Relaxed point defects in SrAl2O4 (P21)

Each is one defect in a periodic cell, named by the atoms that it adds and removes. Nearby atoms may have rearranged, and its site needn't be the most stable one. Unless it was free, the lattice is the bulk crystal's, which may come from another functional.

One interstitial Na atom (Al24NaO48Sr12), relaxed in r2SCAN with the lattice free:
85
Lattice="-0.0233 8.8516 0.0218 4.6264 17.7116 8.5225 10.8293 8.8021 -8.4522" pbc="T T T"
O 10.412 15.012 -6.99
Al 9.3 10.231 -6.874
O 10.381 11.641 -6.841
O 10.179 17.729 -6.169
Al 9.505 16.112 -5.956
O 7.33 13.263 -5.707
Al 11.655 20.505 -5.603
Sr 6.732 8.766 -4.329
O 9.908 15.694 -4.299
Sr 11.868 17.574 -4.256
O 6.082 11.262 -4.102
Sr 9.19 13.21 -4.007
O 11.06 20.094 -4.025
Al 9.407 16.144 -2.665
O 8.648 17.717 -2.704
O 13.848 26.519 -2.7
Al 4.237 7.272 -2.638
O 3.443 8.835 -2.648
Al 6.44 11.685 -2.432
Al 11.574 20.541 -2.392
O 2.988 2.841 -2.274
O 5.839 13.336 -2.262
O 3.178 5.935 -2.207
O 8.347 14.833 -2.194
O 13.329 20.49 -2.187
O 10.933 22.169 -2.177
O 13.442 23.636 -2.247
O 8.179 11.674 -2.139
O 5.714 16.134 -1.676
O 10.897 25.046 -1.741
Al 3.773 10.231 -1.647
Al 6.728 14.698 -1.572
Al 8.998 19.049 -1.619
Al 11.825 23.564 -1.583
Al 14.152 27.873 -1.634
O 5.488 10.604 -1.421
O 10.708 19.42 -1.376
Sr 4.273 13.32 -0.242
Sr 14.276 31.052 -0.19
Sr 9.254 22.096 -0.144
O 3.115 9.998 -0.021
O 8.488 18.626 0.004
O 13.671 27.417 -0.01
O 1.765 5.183 0.099
O 6.913 14.182 0.106
O 12.05 23.143 0.114
Na 1.532 2.876 0.159
Sr 0.937 8.655 0.255
Sr 6.212 17.691 0.269
Sr 11.33 26.527 0.309
O 4.726 14.947 1.563
O 9.848 23.798 1.623
Al 1.274 5.749 1.714
Al 3.576 10.283 1.661
O 4.586 11.725 1.714
Al 6.454 14.619 1.75
Al 8.75 19.108 1.676
O 9.734 20.56 1.819
Al 11.58 23.487 1.772
O 2.116 7.234 2.188
O 4.476 17.739 2.206
O 7.259 16.11 2.261
O 7.136 19.238 2.338
O 12.409 24.961 2.299
O 9.647 26.597 2.328
O 12.327 28.112 2.329
O 2.004 10.476 2.412
Al 3.835 16.123 2.492
Al 8.978 24.987 2.566
Al 6.029 20.543 2.716
O 6.783 22.12 2.831
Al 11.21 29.388 2.775
O 1.554 13.292 2.852
Sr 6.201 17.614 4.141
O 4.255 15.749 4.163
O 9.366 24.605 4.238
Sr 3.577 13.231 4.335
O 5.422 20.1 4.315
Sr 8.784 22.08 4.36
Al 3.737 16.123 5.806
Al 5.883 20.537 5.926
O 5.242 22.14 6.26
O 5.165 24.898 6.838
Al 6.186 23.464 6.937
O 5.056 19.43 7.025
